Relaxed structures from a DFT study of the aqueous cleavage of the Si-N bond of Si(CH3)(OH)2-NHSiH3 (a cluster model of SiCN) by OH⁻; 3 further explicit waters

They can include metastable forms and fragments. Learned potentials proposed many of the starting structures.

The reactants' complex (1 C, 16 H, 1 N, 6 O and 2 Si atoms, charge -1, singlet), relaxed in B3LYP-D4 in a continuum of water:
26
pbc="F F F"
C -0.873 2.776 0.531
Si -0.371 1.039 0.078
O 0.812 1.229 -1.09
O -1.594 0.116 -0.38
N 0.505 0.294 1.423
Si 2.093 0.747 1.956
O 1.236 -1.307 -2.244
O -1.47 -0.917 -2.788
O 0.854 -2.383 0.315
O -1.923 -2.384 0.276
H -1.572 2.764 1.384
H -0.001 3.385 0.82
H -1.377 3.278 -0.311
H 1.09 0.392 -1.527
H -1.552 -0.467 -1.885
H -0.104 -0.014 2.185
H 3.127 0.222 1.028
H 2.322 0.166 3.303
H 2.292 2.22 2.041
H 1.162 -1.784 -1.384
H 0.306 -1.255 -2.566
H -1.609 -0.213 -3.438
H 0.845 -1.488 0.732
H -0.109 -2.593 0.288
H -1.819 -1.395 0.075
H -2.271 -2.429 1.178

The products' complex (1 C, 16 H, 1 N, 6 O and 2 Si atoms, charge -1, singlet), relaxed in B3LYP-D4 in a continuum of water:
26
pbc="F F F"
C 2.348 0.554 -2.171
Si 1.184 -0.078 -0.87
O 1.183 -1.749 -1.07
O -0.312 0.495 -0.955
N 0.089 -0.03 2.722
Si -0.488 -1.667 2.768
O 1.898 0.269 0.592
O -1.022 2.03 -2.984
O -1.508 1.846 0.956
O -2.358 -1.174 -1.134
H 3.351 0.109 -2.066
H 2.455 1.649 -2.097
H 1.974 0.318 -3.181
H 0.447 -2.223 -0.653
H 1.317 0.16 1.393
H 0.479 0.335 3.594
H -1.712 -1.88 3.59
H -0.797 -2.079 1.376
H 0.593 -2.521 3.318
H -0.724 1.455 -2.215
H -0.557 0.666 2.325
H -0.463 2.818 -2.932
H -2.444 1.62 0.857
H -1.042 1.335 0.223
H -1.567 -0.559 -1.064
H -2.326 -1.699 -0.32

An intermediate (1 C, 16 H, 1 N, 6 O and 2 Si atoms, charge -1, singlet), relaxed in B3LYP-D4 in a continuum of water:
26
pbc="F F F"
C 1.727 -1.034 -1.991
Si 0.896 -0.283 -0.469
O 1.677 -0.557 1.025
O 1.757 1.299 -0.593
N -0.629 0.624 -0.587
Si -2.078 -0.081 -1.225
O -0.189 -1.742 -0.195
O 1.095 2.926 1.503
O -1.275 -1.729 2.305
O -1.156 1.168 2.147
H 1.774 -2.135 -1.96
H 1.147 -0.761 -2.891
H 2.75 -0.652 -2.139
H 1.369 -1.37 1.448
H 2.717 1.191 -0.554
H -0.508 1.604 -0.842
H -2.923 1.061 -1.687
H -1.884 -0.961 -2.408
H -2.889 -0.815 -0.224
H 0.188 -2.577 -0.499
H 1.361 2.35 0.737
H 0.331 2.452 1.885
H -1.309 -0.762 2.438
H -0.901 -1.811 1.389
H -1.035 0.976 1.177
H -2.013 1.617 2.209

An intermediate (1 C, 16 H, 1 N, 6 O and 2 Si atoms, charge -1, singlet), relaxed in B3LYP-D4 in a continuum of water:
26
pbc="F F F"
C -2.223 -1.335 0.654
Si -0.37 -1.055 0.78
O -0.043 -2.285 1.983
O 0.269 0.134 1.803
N -0.493 0.54 -0.539
Si -1.249 2.032 0.072
O 0.581 -1.754 -0.431
O 1.59 -0.822 -2.9
O 2.003 1.427 -1.619
O 2.663 1.41 0.916
H -2.433 -2.417 0.646
H -2.699 -0.891 -0.233
H -2.721 -0.92 1.546
H -0.46 -3.139 1.809
H 0.462 0.802 -0.903
H -0.995 0.191 -1.362
H -2.301 1.704 1.056
H -0.202 2.876 0.681
H -1.867 2.757 -1.066
H 0.468 -0.213 2.686
H 1.778 0.09 -2.507
H 1.191 -1.282 -2.134
H 0.975 -2.594 -0.155
H 1.771 2.279 -2.014
H 1.865 0.994 1.299
H 2.439 1.469 -0.07
